Crystal record: ScInO2Se (P2/m)

This crystal was modelled from ScGaS2Se (P2/m; itself a randomly generated crystal) by replacing Ga by In, then replacing S by O.

We optimised the atoms and lattice with plane-wave PBEsol in GPAW, keeping the symmetry. For comparison we relaxed it with the machine-learned potential MACE-MPA-0.

Computing times, on virtual CPUs of a shared server
Method | k-points | One run
PBEsol (GPAW) | 8×8×4 | 3.7 min on 2 CPUs
r2SCAN (VASP) | 8×8×4 | not given
MACE-MPA-0 | n/a | under 1 s on 1 CPU
One run is the wall time to compute the 5-atom cell from scratch, at fixed geometry with those k-points, plus any analysis of its bands, orbitals and charges, which differs between methods.

The cell's proportions changed by 52% as it relaxed. A machine-learned potential finds that this structure, once disturbed, distorts and gains at least 120 meV per atom.

{"space_group": "P2/m (No. 10)", "abc_angstrom": [4.239, 3.383, 6.146], "angles": [90, 109.64, 90], "sites": [["O", "2n", 0.8057, 0.5, 0.157], ["Sc", "1f", 0, 0.5, 0.5], ["In", "1d", 0.5, 0, 0], ["Se", "1g", 0.5, 0, 0.5]]}

Sc has 2 O at 1.99 and 4 Se at 2.71 Å; In has 4 O at 2.15 Å.

Method | Formation energy (eV/atom) | Volume per atom (Å³) | Bulk modulus (GPa)
PBEsol | −1.734 | 16.60 | n/a
MACE-MPA-0 | −1.826 | 17.55 | 75

It has no band gap in PBEsol.

At 0 K, MACE-MPA-0 finds it unstable, with imaginary vibration at the zone centre (down to 31i cm⁻¹).